Relaxed point defects in Na6SeS5 (P31m)

Each is one defect in a periodic cell, named by the atoms that it adds and removes. Nearby atoms may have rearranged, and its site needn't be the most stable one. Unless it was free, the lattice is the bulk crystal's, which may come from another functional.

S in place of one Na atom (Na35S31Se6, charge +1), loosely relaxed in r2SCAN+rVV10:
72
Lattice="-11.4175 -6.5919 0 0 -13.1838 0 -7.6117 0 10.7717" pbc="T T T"
Na -10.01 -17.431 0.015
Na -2.7 -13.181 0.03
Na -6.191 -10.761 0.02
Na -2.471 -8.987 0.018
Na -9.959 -8.889 0.019
Na -6.559 -6.571 0.043
Na -2.513 -4.244 0.03
Se -7.576 -13.195 0.972
Se -11.32 -6.585 1.127
Se -3.852 -6.595 1.187
S -11.392 -10.989 1.458
S -11.421 -15.397 1.593
S -3.786 -10.992 1.612
S -7.592 -8.836 1.617
S -7.615 -4.334 1.613
S -3.791 -2.203 1.606
Na -12.707 -13.164 2.589
Na -8.796 -11.087 2.639
Na -12.611 -17.699 2.685
Na -8.841 -15.188 2.657
Na -5.19 -13.177 2.671
Na -12.599 -8.659 2.652
Na -5.031 -8.663 2.803
Na -5.067 -4.502 2.79
Na -8.849 -6.56 2.853
S -11.394 -10.954 3.612
S -11.432 -15.352 3.739
S -3.769 -2.17 3.746
S -3.792 -10.985 3.756
S -7.588 -8.809 3.767
S -7.66 -4.209 3.75
S -7.621 -13.123 4.155
S -11.421 -6.602 4.226
S -3.577 -6.53 4.262
Na -10.123 -4.218 5.217
Na -6.157 -2.284 5.215
Na -13.805 -15.639 5.312
Na -10.354 -13.17 5.301
Na -6.253 -10.85 5.327
Na -13.776 -10.68 5.279
Na -10.041 -8.977 5.299
Na -14.124 -6.567 5.367
Se -7.605 -13.306 6.425
Se -15.643 -13.093 6.364
Se -11.351 -6.565 6.506
S -6.527 -6.429 6.485
S -7.395 -4.562 6.874
S -15.212 -17.549 6.998
S -11.436 -15.399 7.008
S -11.507 -11.051 6.961
S -15.203 -8.773 7.004
S -7.759 -9.095 7.087
Na -16.527 -15.367 8.142
Na -8.905 -11.286 8.118
Na -12.589 -8.65 8.101
Na -16.616 -6.561 8.087
Na -12.624 -4.535 8.127
Na -12.773 -13.216 8.165
Na -9.033 -6.743 8.181
Na -8.895 -1.992 8.157
Na -16.273 -10.969 8.275
S -7.582 -4.359 8.944
S -15.213 -17.579 9.144
S -11.449 -10.991 9.109
S -11.425 -15.409 9.157
S -7.666 -8.91 9.189
S -15.163 -8.699 9.152
S -15.203 -13.211 9.482
S -7.602 -13.206 9.616
S -11.378 -6.599 9.682
Na -17.927 -13.244 10.708
Na -13.845 -15.602 10.757

S in place of one Na atom (Na35S31Se6, charge -1), loosely relaxed in r2SCAN+rVV10:
72
Lattice="-11.4175 -6.5919 0 0 -13.1838 0 -7.6117 0 10.7717" pbc="T T T"
Na -6.237 -15.562 0.004
Na -9.983 -8.97 0.013
Na -9.993 -17.383 0.057
Na -6.769 -6.594 0.246
Se -7.6 -13.207 1.014
Se -11.108 -6.574 1.047
Se -3.883 -6.554 1.067
S -11.409 -15.377 1.631
S -11.37 -11.061 1.57
S -3.677 -11.019 1.613
S -7.513 -8.919 1.636
S -3.712 -2.141 1.591
S -7.533 -4.287 1.681
Na -12.54 -8.763 2.479
Na -12.457 -17.766 2.699
Na -8.784 -15.262 2.721
Na -12.772 -13.195 2.66
Na -5.148 -13.16 2.652
Na -8.746 -11.133 2.686
Na -4.92 -8.718 2.706
Na -4.915 -4.432 2.708
S -10.114 -6.159 3.502
S -11.336 -10.999 3.713
S -3.678 -2.151 3.735
S -11.379 -15.362 3.773
S -3.678 -10.992 3.755
S -7.442 -8.919 3.766
S -7.383 -4.225 3.806
S -7.518 -13.179 4.123
S -3.662 -6.586 4.139
S -11.793 -6.927 4.353
Na -9.918 -8.907 5.206
Na -6.703 -6.591 5.187
Na -13.835 -15.538 5.345
Na -10.312 -13.174 5.343
Na -6.224 -10.867 5.334
Na -13.808 -10.801 5.32
Na -6.173 -2.301 5.339
Na -9.931 -4.13 5.367
Na -14.396 -6.547 5.482
Se -15.323 -13.166 6.391
Se -7.619 -13.217 6.42
Se -11.551 -6.545 6.564
S -15.295 -17.56 7.047
S -11.458 -15.394 7.007
S -11.429 -10.966 6.97
S -15.253 -8.789 7.012
S -7.644 -8.801 7.007
S -7.644 -4.434 7.01
Na -12.818 -13.184 8.035
Na -16.454 -15.261 8.063
Na -16.452 -11.084 8.059
Na -8.822 -11.11 8.061
Na -12.662 -8.689 8.13
Na -8.991 -6.624 8.089
Na -8.844 -2.143 8.064
Na -16.741 -6.594 8.198
Na -12.705 -4.509 8.184
S -11.457 -15.424 9.149
S -11.443 -10.986 9.116
S -15.269 -17.596 9.189
S -15.248 -8.764 9.154
S -7.595 -8.811 9.153
S -7.601 -4.422 9.155
S -7.809 -13.26 9.442
S -15.173 -13.175 9.512
S -11.352 -6.674 9.577
Na -17.926 -13.217 10.71
Na -10.255 -13.173 10.702
Na -13.829 -10.823 10.748
Na -10.034 -8.968 10.742
Na -10.04 -4.264 10.699

S in place of one Na atom (Na35S31Se6, charge -3), loosely relaxed in r2SCAN+rVV10:
72
Lattice="-11.4175 -6.5919 0 0 -13.1838 0 -7.6117 0 10.7717" pbc="T T T"
Na -10.234 -13.239 0.03
Na -6.601 -6.457 0.017
Na -10.009 -17.435 0.073
Na -2.418 -8.935 0.074
Se -3.855 -6.639 1.161
Se -7.614 -13.078 1.32
S -7.886 -8.557 1.3
Se -11.016 -6.652 1.354
S -11.433 -11.02 1.614
S -3.76 -10.987 1.592
S -7.501 -4.23 1.598
S -3.662 -2.137 1.584
S -11.415 -15.401 1.666
Na -5.112 -13.173 2.644
S -9.294 -7.692 2.624
Na -8.884 -15.244 2.723
Na -12.789 -13.274 2.749
Na -8.802 -10.83 2.724
Na -12.506 -8.666 2.721
Na -4.963 -4.423 2.689
Na -12.527 -17.64 2.787
Na -5.166 -8.675 2.763
S -3.758 -10.95 3.732
S -7.526 -4.245 3.731
S -3.727 -2.151 3.73
S -11.44 -11.028 3.755
S -7.59 -13.097 3.878
S -11.394 -15.381 3.974
S -3.817 -6.555 4.157
S -7.432 -8.913 4.333
S -11.51 -6.552 4.285
Na -6.519 -6.454 5.221
Na -10.183 -13.19 5.333
Na -13.879 -10.887 5.337
Na -10.141 -8.899 5.282
Na -10 -4.339 5.26
Na -6.317 -2.154 5.266
Na -13.86 -15.495 5.385
Na -6.21 -11.138 5.365
Na -14.102 -6.592 5.374
Se -15.252 -13.214 6.53
S -7.569 -8.835 6.467
Se -11.388 -6.597 6.611
Se -7.681 -13.188 6.831
S -15.2 -8.834 6.869
S -15.212 -17.579 6.97
S -11.399 -10.983 6.994
S -7.635 -4.445 6.983
S -11.45 -15.392 7.069
Na -16.47 -11.121 8.035
Na -16.688 -15.257 8.125
Na -12.82 -13.19 8.08
Na -8.721 -10.818 8.119
Na -12.645 -8.683 8.106
Na -8.877 -6.862 8.134
Na -16.538 -6.589 8.076
Na -12.625 -4.493 8.125
Na -8.911 -2.231 8.057
S -15.283 -8.794 9.029
S -15.24 -17.538 9.108
S -11.418 -10.988 9.136
S -7.675 -4.486 9.122
S -11.454 -15.386 9.235
S -7.608 -13.252 9.229
S -15.242 -13.171 9.437
S -7.615 -8.818 9.618
S -11.491 -6.595 9.628
Na -17.803 -8.949 10.515
Na -10.148 -13.194 10.633
Na -13.959 -10.943 10.585
Na -13.947 -15.366 10.721
Na -10.085 -4.307 10.749

S in place of one Se atom (Na36S31Se5, charge -6), loosely relaxed in r2SCAN+rVV10:
72
Lattice="-11.4175 -6.5919 0 0 -13.1838 0 -7.6117 0 10.7717" pbc="T T T"
Na -10.164 -17.605 0.004
Na -2.506 -13.184 0.004
Na -10.163 -8.763 0.005
Se -3.805 -6.592 1.207
Se -7.611 -13.184 1.265
S -11.413 -15.39 1.458
S -11.412 -10.98 1.459
S -3.8 -10.995 1.456
S -7.619 -8.79 1.462
S -11.417 -6.593 1.488
S -7.619 -4.396 1.46
S -3.8 -2.191 1.454
Na -12.683 -17.585 2.678
Na -8.873 -15.366 2.72
Na -12.72 -13.185 2.725
Na -5.089 -13.184 2.721
Na -8.873 -11.002 2.721
Na -12.684 -8.782 2.677
Na -5.052 -8.76 2.723
Na -8.89 -6.591 2.677
Na -5.054 -4.423 2.725
S -11.417 -6.592 3.846
S -11.422 -15.383 3.931
S -11.422 -10.984 3.928
S -3.802 -10.983 3.931
S -7.61 -8.783 3.923
S -7.61 -4.398 3.926
S -3.802 -2.199 3.932
S -7.611 -13.183 4.004
S -3.806 -6.59 4.215
Na -13.876 -15.517 5.382
Na -10.195 -13.184 5.358
Na -13.877 -10.852 5.38
Na -6.319 -10.945 5.356
Na -10.122 -8.834 5.352
Na -14.004 -6.592 5.351
Na -6.497 -6.592 5.38
Na -10.122 -4.351 5.351
Na -6.319 -2.239 5.358
Se -15.222 -13.185 6.577
Se -11.417 -6.592 6.658
S -15.223 -17.574 6.848
S -11.422 -15.38 6.844
Se -7.611 -13.184 6.823
S -11.422 -10.991 6.847
S -15.223 -8.796 6.849
S -7.605 -8.787 6.852
S -7.605 -4.399 6.851
Na -16.475 -15.357 8.121
Na -12.711 -13.185 8.121
Na -16.477 -11.011 8.122
Na -8.903 -10.949 8.088
Na -12.66 -8.746 8.099
Na -16.448 -6.591 8.087
Na -8.932 -6.592 8.1
Na -12.661 -4.437 8.101
Na -8.905 -2.235 8.087
S -15.226 -17.578 9.32
S -11.416 -15.378 9.325
S -7.611 -13.184 9.273
S -11.415 -10.987 9.322
S -15.226 -8.788 9.318
S -7.61 -8.791 9.317
S -7.61 -4.391 9.317
S -15.223 -13.182 9.537
S -11.417 -6.591 9.559
Na -17.874 -13.184 10.749
Na -13.897 -10.887 10.749
Na -13.897 -15.481 10.752
Na -10.084 -8.9 10.757
Na -14.081 -6.592 10.755
Na -10.084 -4.285 10.755

One interstitial Na atom (Na97S80Se16, charge +1), relaxed in r2SCAN+rVV10:
193
Lattice="-11.4175 -6.5919 -10.7717 11.4175 6.5919 -10.7717 7.6117 -13.1838 -10.7717" pbc="T T T"
Na 6.382 -11.066 -29.598
S 7.49 -13.198 -28.124
Na 5.158 -8.961 -26.951
Na 4.826 -13.186 -26.946
Na 8.95 -10.775 -26.896
Se 7.599 -13.179 -25.869
Se 3.809 -6.583 -25.87
S 3.801 -10.989 -25.311
S 7.602 -8.782 -25.303
Na 2.411 -13.184 -24.23
Na 6.387 -11.083 -24.216
Na 2.598 -8.685 -24.233
Na 10.206 -8.684 -24.214
Na 6.219 -6.591 -24.23
Na 2.594 -4.499 -24.25
S 3.792 -10.986 -23.169
S -0.004 -8.806 -23.172
S 7.605 -8.786 -23.163
S 7.6 -4.388 -23.168
S -0.013 -13.212 -22.746
S 7.602 -13.187 -22.749
S 3.798 -6.563 -22.747
S 11.419 -6.598 -22.745
Na -2.547 -17.163 -21.563
Na 1.36 -15.547 -21.579
Na 4.858 -13.181 -21.575
Na 1.352 -10.821 -21.57
Na 8.974 -10.811 -21.574
Na 5.158 -8.955 -21.567
Na 12.782 -8.961 -21.564
Na 1.055 -6.639 -21.579
Na 8.672 -6.585 -21.564
Na 16.257 -6.599 -21.559
Na 5.179 -4.215 -21.573
Na 1.257 -2.612 -21.556
Se -0.023 -13.215 -20.485
Se 7.599 -13.187 -20.489
Se 3.791 -6.56 -20.487
Se 11.409 -6.594 -20.485
Se 0.022 -0.007 -20.479
S 3.775 -2.112 -19.974
S -3.835 -15.341 -19.908
S 3.787 -10.989 -19.931
S 11.407 -10.984 -19.909
S -0.005 -8.807 -19.924
S 7.6 -8.787 -19.931
S -0.033 -4.444 -19.912
S 7.594 -4.378 -19.929
S 15.234 -4.41 -19.93
Na 2.402 -13.19 -18.854
Na 6.384 -11.089 -18.864
Na 13.821 -6.601 -18.85
Na -1.221 -15.279 -18.822
Na -1.212 -11.1 -18.839
Na 2.594 -8.679 -18.845
Na 10.198 -8.681 -18.846
Na -1.413 -6.631 -18.836
Na 6.216 -6.587 -18.847
Na 2.585 -4.498 -18.835
Na 10.205 -4.504 -18.842
Na -1.242 -2.13 -18.823
Na 6.43 -2.08 -18.844
Na 2.318 0 -18.557
S -3.815 -15.375 -17.771
S -3.807 -10.979 -17.782
S 3.793 -10.988 -17.791
S 11.399 -10.995 -17.767
S -0.001 -8.801 -17.783
S 7.593 -8.78 -17.791
S -0.009 -4.412 -17.775
S 7.604 -4.385 -17.788
S 15.215 -4.401 -17.789
S -3.827 -2.211 -17.785
S 3.792 -2.17 -17.833
S 11.433 -2.219 -17.779
S 3.785 2.167 -17.821
S -0.004 -13.203 -17.359
S 7.597 -13.184 -17.369
S 3.801 -6.576 -17.365
S 11.408 -6.599 -17.36
S 7.605 -0.009 -17.364
S -3.815 -6.593 -17.349
Na 1.365 -15.557 -16.178
Na -2.743 -13.176 -16.176
Na 4.8 -13.189 -16.206
Na -6.234 -10.82 -16.19
Na 1.369 -10.826 -16.191
Na 8.936 -10.796 -16.238
Na -2.429 -8.975 -16.178
Na 5.159 -8.962 -16.195
Na 12.783 -8.952 -16.204
Na 1.068 -6.61 -16.182
Na 8.678 -6.582 -16.188
Na -2.442 -4.216 -16.179
Na 5.179 -4.223 -16.19
Na 12.79 -4.233 -16.191
Na 1.342 -2.402 -16.155
Na 8.998 -2.378 -16.18
Na 4.902 -0.005 -16.159
Na 12.494 -0.016 -16.181
Se -0.006 -13.198 -15.099
Se 7.503 -13.188 -15.114
Se -3.793 -6.589 -15.09
Se 3.797 -6.588 -15.106
Se 11.416 -6.601 -15.1
Se 7.623 0.007 -15.105
S 7.615 -8.78 -14.557
S 3.799 -2.185 -14.566
S 3.799 2.186 -14.556
S 11.422 2.192 -14.552
S -3.81 -10.985 -14.537
S 3.804 -10.988 -14.542
S -7.61 -8.769 -14.51
S 0.013 -8.816 -14.545
S 0.002 -4.391 -14.545
S 7.608 -4.386 -14.546
S -3.816 -2.204 -14.54
S 11.422 -2.207 -14.541
Na 2.411 -13.192 -13.464
Na -1.208 -11.106 -13.458
Na 6.403 -11.061 -13.482
Na -4.977 -8.68 -13.477
Na 2.609 -8.691 -13.457
Na 10.211 -8.687 -13.478
Na -1.319 -6.609 -13.494
Na 6.199 -6.566 -13.479
Na -4.975 -4.514 -13.468
Na 2.606 -4.497 -13.467
Na 10.203 -4.505 -13.458
Na -1.214 -2.096 -13.46
Na 6.405 -2.082 -13.462
Na 2.406 0.001 -13.454
Na 10.016 -0.026 -13.465
Na 6.405 2.093 -13.455
S 3.832 -11.006 -12.401
S 0.029 -8.814 -12.405
S -7.626 -8.71 -12.368
S 7.589 -8.741 -12.42
S -7.611 -4.479 -12.367
S 0.018 -4.387 -12.405
S 7.603 -4.38 -12.406
S -3.822 -2.21 -12.399
S 3.806 -2.189 -12.424
S 3.806 2.198 -12.413
S 11.393 2.154 -12.416
S 7.628 4.401 -12.398
S -3.652 -6.61 -11.968
S 3.801 -6.586 -11.977
S 7.602 0.002 -11.971
Na 1.383 -10.829 -10.808
Na -2.368 -9.015 -10.799
Na 5.144 -8.949 -10.802
Na -8.791 -6.588 -10.797
Na -6.116 -6.609 -10.845
Na 1.067 -6.6 -10.799
Na 8.66 -6.551 -10.809
Na -2.375 -4.177 -10.798
Na 5.169 -4.212 -10.812
Na 1.378 -2.365 -10.809
Na 8.974 -2.366 -10.801
Na 4.865 0.006 -10.795
Na 8.949 2.352 -10.803
Se -3.616 -6.591 -9.696
Se 3.805 -6.585 -9.717
Se 7.599 -0.002 -9.711
S -7.653 -4.479 -9.192
S 0.027 -4.381 -9.152
S 7.608 -4.383 -9.152
S -3.834 -2.217 -9.162
S 7.608 4.389 -9.154
S 0.031 -8.813 -9.148
S 3.805 -2.19 -9.141
Na 2.609 -8.689 -8.069
Na 6.208 -6.563 -8.064
Na -4.999 -4.526 -8.076
Na 2.609 -4.499 -8.081
Na -1.222 -2.102 -8.082
Na 6.401 -2.092 -8.074
Na 2.407 0 -8.084
Na 6.392 2.087 -8.071
Na -1.308 -6.602 -8.035
S 0.009 -4.39 -7.012
S -3.826 -2.215 -7.021
S 3.795 -2.19 -7
S 3.802 -6.589 -6.585
Na 1.337 -2.379 -5.46
Na 4.91 -0.007 -5.458
Na -2.435 -4.221 -5.427
S -3.809 -2.21 -3.768
S 3.806 2.177 -3.738
Na 2.372 0.004 -2.997
Na -1.213 -2.115 -2.693
S 0.126 0.012 -1.206

S in place of one Se atom (Na96S81Se15, charge -2), relaxed in r2SCAN+rVV10:
192
Lattice="-11.4175 -6.5919 -10.7717 11.4175 6.5919 -10.7717 7.6117 -13.1838 -10.7717" pbc="T T T"
Na 6.444 -11.156 -29.625
Na 4.854 -13.178 -26.919
Na 8.992 -10.793 -26.924
Na 5.191 -8.984 -26.943
Se 7.608 -13.177 -25.849
Se 3.808 -6.602 -25.834
S 3.816 -10.981 -25.272
S 7.609 -8.799 -25.276
Na 2.396 -13.175 -24.19
Na 6.408 -11.088 -24.186
Na 2.593 -8.706 -24.183
Na 10.214 -8.688 -24.195
Na 6.265 -6.589 -24.195
Na 2.6 -4.51 -24.186
S 3.817 -10.981 -23.129
S -0.004 -8.774 -23.141
S 7.608 -8.8 -23.133
S 7.617 -4.375 -23.148
S 0.008 -13.178 -22.864
S 11.426 -6.595 -22.912
S 3.809 -6.593 -22.703
Na 1.286 -15.395 -21.573
Na 1.283 -10.957 -21.555
Na 12.715 -8.79 -21.586
Na 8.881 -6.599 -21.573
Na -2.453 -17.426 -21.52
Na 4.849 -13.173 -21.529
Na 8.999 -10.788 -21.532
Na 5.188 -8.974 -21.523
Na 1.067 -6.61 -21.542
Na 16.315 -6.591 -21.525
Na 5.195 -4.236 -21.54
Na 1.339 -2.329 -21.53
S 0.002 -0.007 -20.504
Se 7.602 -13.177 -20.442
Se 3.8 -6.599 -20.442
Se 0.011 -13.18 -20.263
Se 11.429 -6.592 -20.248
S -3.803 -15.418 -19.899
S 3.815 -10.983 -19.884
S -0.003 -8.768 -19.899
S 7.608 -8.796 -19.888
S 0.001 -4.381 -19.901
S 7.61 -4.37 -19.898
S 15.26 -4.415 -19.896
S 3.789 -2.192 -19.897
Na -1.187 -2.049 -18.866
Na 2.367 0.007 -18.859
Na -1.189 -15.259 -18.81
Na 2.399 -13.186 -18.797
Na -1.191 -11.109 -18.816
Na 6.404 -11.083 -18.801
Na 2.59 -8.707 -18.801
Na 10.226 -8.654 -18.804
Na -1.393 -6.592 -18.816
Na 6.262 -6.582 -18.819
Na 13.824 -6.598 -18.807
Na 2.599 -4.502 -18.805
Na 10.229 -4.516 -18.81
Na 6.405 -2.086 -18.809
S -3.807 -15.413 -17.757
S -3.808 -10.979 -17.762
S -0.004 -8.771 -17.758
S -0.003 -4.39 -17.761
S 7.611 -4.37 -17.757
S 15.256 -4.408 -17.754
S -3.773 -2.196 -17.769
S 3.801 -2.191 -17.757
S 11.419 -2.182 -17.756
S 3.801 2.176 -17.763
S 3.817 -10.982 -17.743
S 7.607 -8.79 -17.746
S 0.007 -13.181 -17.504
S 11.428 -6.584 -17.475
S -3.814 -6.57 -17.34
S 3.811 -6.583 -17.32
S 0.011 -0.025 -17.335
S 7.611 0.02 -17.333
Na 1.272 -15.393 -16.206
Na -2.534 -13.199 -16.192
Na 1.277 -10.985 -16.193
Na -6.223 -10.83 -16.163
Na -2.421 -8.978 -16.166
Na 12.708 -8.802 -16.185
Na 1.074 -6.613 -16.161
Na 8.86 -6.582 -16.179
Na 12.707 -4.363 -16.178
Na -2.444 -4.198 -16.167
Na 5.192 -4.234 -16.158
Na 1.365 -2.364 -16.165
Na 8.994 -2.383 -16.159
Na 4.866 0.017 -16.166
Na 12.487 -0.017 -16.158
Na 4.85 -13.178 -16.149
Na 8.988 -10.784 -16.142
Na 5.179 -8.977 -16.137
Se -3.791 -6.587 -15.08
Se 3.809 -6.601 -15.059
Se 7.613 -0.001 -15.072
Se 0.012 -13.192 -14.855
Se 11.424 -6.588 -14.876
S -3.803 -10.97 -14.519
S 3.821 -10.994 -14.509
S -7.615 -8.794 -14.51
S 0.003 -8.772 -14.52
S 7.604 -8.796 -14.505
S 0.012 -4.396 -14.512
S 7.608 -4.378 -14.513
S -3.784 -2.196 -14.514
S 3.801 -2.199 -14.511
S 11.416 -2.182 -14.511
S 3.813 2.182 -14.518
S 11.415 2.195 -14.51
Na 2.417 -13.193 -13.429
Na -1.192 -11.099 -13.443
Na 6.399 -11.086 -13.414
Na -5.01 -8.687 -13.438
Na 2.591 -8.728 -13.438
Na 10.223 -8.658 -13.422
Na -1.383 -6.594 -13.439
Na 6.26 -6.592 -13.426
Na -5.027 -4.462 -13.432
Na 2.607 -4.506 -13.427
Na 10.231 -4.521 -13.418
Na -1.196 -2.094 -13.434
Na 6.407 -2.09 -13.43
Na 2.412 0.011 -13.434
Na 10.03 -0.009 -13.431
Na 6.397 2.131 -13.436
S 3.818 -10.992 -12.366
S -7.613 -8.793 -12.367
S 0.001 -8.776 -12.377
S 7.605 -8.797 -12.363
S -7.614 -4.401 -12.369
S 0.008 -4.4 -12.372
S 7.61 -4.378 -12.371
S -3.784 -2.192 -12.372
S 3.804 -2.195 -12.371
S 3.813 2.186 -12.376
S 11.417 2.193 -12.368
S 7.638 4.393 -12.377
S 7.608 0.019 -11.951
S -3.805 -6.578 -11.948
S 3.808 -6.598 -11.949
S 0.009 -0.012 -11.931
Na 1.285 -10.987 -10.806
Na -2.417 -8.977 -10.776
Na 5.181 -8.983 -10.766
Na -6.537 -6.577 -10.772
Na 1.079 -6.616 -10.776
Na 8.858 -6.598 -10.791
Na -2.443 -4.208 -10.777
Na 5.188 -4.237 -10.778
Na 1.365 -2.362 -10.765
Na 8.993 -2.387 -10.772
Na 4.873 0.02 -10.779
Na 8.968 2.379 -10.782
Se -3.795 -6.588 -9.687
Se 3.816 -6.607 -9.688
Se 7.619 -0.003 -9.692
S 0.007 -8.774 -9.127
S -7.62 -4.414 -9.132
S 0.006 -4.395 -9.125
S 7.608 -4.388 -9.133
S -3.789 -2.203 -9.125
S 3.801 -2.203 -9.128
S 3.811 2.184 -9.132
S 7.651 4.398 -9.139
Na 2.609 -4.523 -8.055
Na 6.408 -2.095 -8.054
Na 6.399 2.139 -8.07
Na 2.602 -8.735 -8.046
Na -1.388 -6.596 -8.047
Na 6.266 -6.616 -8.046
Na -5.033 -4.469 -8.045
Na -1.211 -2.094 -8.026
Na 2.414 0.006 -8.038
S 0.004 -4.4 -6.984
S -3.793 -2.201 -6.983
S 3.804 -2.206 -6.987
S 3.808 2.191 -6.99
S 3.807 -6.607 -6.554
S 0.003 -0.012 -6.528
Na -2.453 -4.213 -5.394
Na 1.369 -2.379 -5.37
Na 4.877 0.022 -5.393
Se -0.002 0 -4.269
S -3.778 -2.203 -3.748
S 3.807 2.186 -3.74
Na -1.203 -2.09 -2.645
Na 2.422 0.009 -2.64
S -0.001 -0.008 -1.08

Se in place of one S atom (Na96S79Se17, charge -2), relaxed in r2SCAN+rVV10:
192
Lattice="-11.4175 -6.5919 -10.7717 11.4175 6.5919 -10.7717 7.6117 -13.1838 -10.7717" pbc="T T T"
Se 7.609 -13.179 -31.035
Na 6.378 -11.048 -29.632
Se 7.61 -13.18 -28.281
Na 5.013 -13.186 -26.917
Na 8.918 -10.935 -26.913
Na 5.192 -8.991 -26.945
Se 3.812 -6.593 -25.856
Se 7.611 -13.181 -25.594
S 3.797 -10.973 -25.286
S 7.612 -8.772 -25.287
Na 2.44 -13.181 -24.202
Na 6.416 -11.107 -24.173
Na 2.61 -8.68 -24.207
Na 10.202 -8.7 -24.202
Na 6.218 -6.597 -24.213
Na 2.581 -4.464 -24.223
S 7.616 -4.393 -23.151
S 3.799 -10.971 -23.145
S 0.003 -8.795 -23.148
S 7.61 -8.77 -23.146
S 7.611 -13.179 -22.802
S 0.001 -13.184 -22.713
S 3.798 -6.57 -22.733
S 11.416 -6.584 -22.717
Na -2.529 -17.584 -21.603
Na 5.034 -13.18 -21.552
Na 8.9 -10.949 -21.553
Na 5.192 -8.982 -21.552
Na 1.069 -6.584 -21.552
Na 16.495 -6.598 -21.605
Na 5.168 -4.22 -21.566
Na 1.268 -2.19 -21.595
Na 1.378 -15.572 -21.545
Na 1.389 -10.827 -21.536
Na 12.795 -8.974 -21.545
Na 8.682 -6.6 -21.541
Se 0.003 -13.195 -20.452
Se 3.807 -6.594 -20.473
Se 11.424 -6.592 -20.456
Se 7.608 -13.176 -20.255
S -3.814 -15.347 -19.906
S 3.799 -10.974 -19.9
S 0.004 -8.798 -19.902
S 7.609 -8.769 -19.902
S -0.006 -4.422 -19.917
S 7.618 -4.393 -19.909
S 15.197 -4.37 -19.908
S 3.835 -2.208 -19.92
Na -1.23 -2.125 -18.877
Na 2.457 0.001 -18.875
Na -1.227 -15.306 -18.823
Na 2.44 -13.183 -18.82
Na -1.2 -11.104 -18.818
Na 6.413 -11.098 -18.805
Na 2.612 -8.681 -18.819
Na 10.204 -8.701 -18.822
Na -1.382 -6.598 -18.825
Na 6.215 -6.594 -18.825
Na 13.865 -6.588 -18.824
Na 2.574 -4.459 -18.841
Na 10.216 -4.501 -18.826
Na 6.407 -2.095 -18.832
S -3.815 -15.342 -17.764
S -3.799 -10.977 -17.758
S 3.795 -10.971 -17.759
S 0.007 -8.799 -17.762
S 7.607 -8.764 -17.761
S -0.009 -4.417 -17.775
S 7.62 -4.396 -17.768
S 15.195 -4.365 -17.766
S -3.822 -2.213 -17.764
S 3.832 -2.201 -17.778
S 11.409 -2.195 -17.763
S 3.831 2.205 -17.765
S 7.607 -13.173 -17.469
S 3.793 -6.566 -17.352
S -0.001 -13.187 -17.33
S -3.793 -6.599 -17.342
S 11.42 -6.588 -17.334
S 7.617 -0.013 -17.342
Na 1.378 -15.569 -16.16
Na -2.738 -13.194 -16.154
Na 5.052 -13.181 -16.189
Na 8.89 -10.963 -16.188
Na -6.254 -10.795 -16.153
Na 1.388 -10.827 -16.151
Na -2.431 -8.959 -16.171
Na 5.193 -8.985 -16.158
Na 12.797 -8.98 -16.162
Na 1.064 -6.577 -16.189
Na 8.681 -6.6 -16.157
Na -2.423 -4.19 -16.161
Na 5.164 -4.208 -16.189
Na 12.794 -4.221 -16.157
Na 8.981 -2.372 -16.166
Na 4.847 0.004 -16.162
Na 12.487 0.021 -16.158
Na 1.295 -2.243 -16.146
Se 0.006 -13.191 -15.069
Se -3.803 -6.588 -15.083
Se 3.806 -6.594 -15.091
Se 11.426 -6.597 -15.073
Se 7.611 0.001 -15.082
Se 7.61 -13.178 -14.853
S -3.801 -10.983 -14.519
S 3.796 -10.975 -14.518
S -7.59 -8.791 -14.525
S -0.001 -8.791 -14.521
S 7.613 -8.773 -14.518
S -0.006 -4.409 -14.522
S 7.614 -4.394 -14.519
S -3.811 -2.204 -14.511
S 3.821 -2.198 -14.521
S 11.419 -2.198 -14.517
S 3.817 2.201 -14.512
S 11.414 2.177 -14.523
Na 2.444 -13.186 -13.435
Na -1.203 -11.094 -13.44
Na 6.405 -11.088 -13.429
Na -5.015 -8.686 -13.44
Na 2.603 -8.682 -13.444
Na 10.206 -8.704 -13.437
Na -1.387 -6.59 -13.443
Na 6.216 -6.6 -13.44
Na -5.008 -4.492 -13.439
Na 2.582 -4.472 -13.446
Na 10.214 -4.51 -13.44
Na -1.2 -2.068 -13.397
Na 6.402 -2.098 -13.435
Na 2.393 0.007 -13.398
Na 10.035 -0.002 -13.436
Na 6.4 2.093 -13.439
S 3.794 -10.976 -12.376
S -7.595 -8.788 -12.383
S 0 -8.787 -12.38
S 7.611 -8.777 -12.376
S -7.595 -4.395 -12.38
S -0.006 -4.402 -12.38
S 7.611 -4.399 -12.377
S -3.813 -2.203 -12.369
S 3.815 -2.197 -12.378
S 3.817 2.204 -12.371
S 11.415 2.183 -12.381
S 7.61 4.384 -12.378
S -3.797 -6.601 -11.957
S 3.794 -6.579 -11.958
S 7.62 -0.013 -11.955
Na 1.375 -10.812 -10.771
Na -2.439 -8.957 -10.794
Na 5.182 -8.979 -10.794
Na -6.553 -6.583 -10.79
Na 1.065 -6.561 -10.781
Na 8.678 -6.606 -10.765
Na -2.425 -4.198 -10.768
Na 5.155 -4.208 -10.772
Na 8.984 -2.377 -10.777
Na 1.286 -2.226 -10.775
Na 4.852 0.003 -10.771
Na 8.979 2.383 -10.789
Se -3.802 -6.588 -9.698
Se 3.804 -6.589 -9.696
Se 7.614 -0.003 -9.695
S -0.01 -8.784 -9.132
S -7.59 -4.388 -9.136
S -0.009 -4.402 -9.131
S 7.618 -4.386 -9.127
S -3.809 -2.202 -9.128
S 3.822 -2.194 -9.129
S 3.815 2.198 -9.129
S 7.594 4.382 -9.135
Na -5.007 -4.494 -8.052
Na 2.579 -4.463 -8.058
Na 6.399 2.09 -8.054
Na 2.586 -8.664 -8.049
Na -1.387 -6.588 -8.046
Na 6.211 -6.573 -8.047
Na -1.203 -2.061 -8.029
Na 6.401 -2.092 -8.044
Na 2.39 0.008 -8.03
S -0.007 -4.4 -6.989
S -3.813 -2.201 -6.986
S 3.819 -2.194 -6.988
S 3.815 2.199 -6.988
S 3.796 -6.569 -6.573
Na -2.433 -4.2 -5.391
Na 1.27 -2.199 -5.418
Na 4.86 0.009 -5.394
S -3.811 -2.208 -3.748
S 3.824 2.2 -3.75
Na -1.201 -2.098 -2.68
Na 2.423 0.004 -2.684
S 0.005 -0.002 -1.426
